Relaxed surfaces of BaRuO3 (R-3m)

Miller indices refer to the conventional cell with roughly a = 5.8 Å, c = 21.6 Å. A slab's termination, or an adsorbate's site, needn't be the most stable one. Unless it was free, the lattice is the bulk crystal's, which may come from another functional.

A (10-10) slab (21 Ba, 63 O and 21 Ru atoms, net moment 13.6 μB), relaxed in r2SCAN with the first 43 atoms held:
105
Lattice="5.8009 0 0 0 21.5488 0 0 0 29.0564" pbc="T T F"
O 1.524 12.047 12.111
O 4.277 12.047 12.111
O 0 4.824 12.756
O 0 0 12.871
Ba 2.9 0 12.871
Ba 2.9 4.697 12.871
Ru 2.9 8.259 12.879
Ru 2.9 10.775 12.871
Ru 2.9 13.291 12.864
Ba 2.9 16.852 12.872
O 0 16.725 12.987
O 1.524 9.503 13.632
O 4.277 9.503 13.632
O 1.45 14.366 13.7
O 4.351 14.366 13.7
O 1.377 19.23 13.768
O 4.424 19.23 13.768
O 2.9 12.007 14.413
Ba 0 2.487 14.529
Ba 0 7.183 14.529
O 2.9 7.183 14.529
Ba 0 11.88 14.528
Ru 0 15.442 14.536
Ru 0 17.958 14.529
Ru 0 20.474 14.521
O 2.9 2.36 14.644
O 1.377 16.686 15.289
O 4.424 16.686 15.289
O 1.45 0.001 15.357
O 4.351 0.001 15.357
O 1.524 4.864 15.425
O 4.277 4.864 15.425
O 0 19.19 16.07
Ru 2.9 1.076 16.193
Ru 2.9 3.592 16.186
Ru 2.9 6.108 16.178
Ba 2.9 9.67 16.186
O 0 14.367 16.186
Ba 2.9 14.367 16.186
Ba 2.9 19.063 16.185
O 0 9.543 16.301
O 1.524 2.32 16.946
O 4.277 2.32 16.946
O 2.658 16.757 8.035
O 2.936 0.303 8.132
Ba 5.747 16.936 8.118
Ba 0.04 21.442 8.137
O 4.322 19.297 8.661
O 1.514 19.37 8.694
O 1.104 14.58 8.906
Ru 2.919 18.074 9.435
Ru 2.933 20.537 9.491
O 0.071 2.261 9.579
Ru 2.56 15.432 9.635
Ba 2.946 2.472 9.71
Ba 2.924 7.045 9.806
O 5.791 7.435 9.8
O 4.2 16.678 10.206
O 1.533 16.924 10.314
O 1.41 4.928 10.357
O 4.453 4.881 10.366
O 4.419 21.492 10.427
O 1.494 21.531 10.465
O 2.99 19.218 11.042
Ru 0.019 3.652 11.111
Ru 0.024 1.094 11.221
Ru 0.02 6.144 11.183
O 2.936 14.403 11.199
O 2.936 9.461 11.285
Ba 5.73 14.274 11.306
Ba 0.003 19.11 11.289
Ba 0.024 9.678 11.372
O 1.35 2.425 11.938
O 4.47 2.375 11.952
O 1.474 7.141 12.089
O 4.317 7.101 12.102
O 1.407 7.118 17.022
O 4.443 7.111 17.04
O 1.368 12.024 17.134
O 4.434 12.121 17.161
Ba 0.005 4.652 17.638
O 2.909 4.807 17.691
Ru 0.023 8.307 17.741
O 2.912 21.439 17.721
Ba 5.77 0.061 17.777
Ba 0.066 16.743 17.835
Ru 0 10.785 17.919
Ru 0.035 13.333 17.946
O 3.052 16.886 17.954
O 4.441 9.57 18.535
O 1.361 9.492 18.59
O 1.581 14.34 18.673
O 4.38 14.394 18.775
O 1.497 19.261 18.757
O 4.387 19.607 19.081
Ba 2.92 11.779 19.335
O 0.075 12.031 19.444
Ru 2.968 15.558 19.369
Ru 2.657 20.592 19.522
Ru 2.998 18.147 19.559
O 1.391 0.153 20.137
O 1.623 16.784 20.126
O 4.32 16.885 20.182
Ba 0.082 18.838 21.067
O 2.707 19.339 21.106
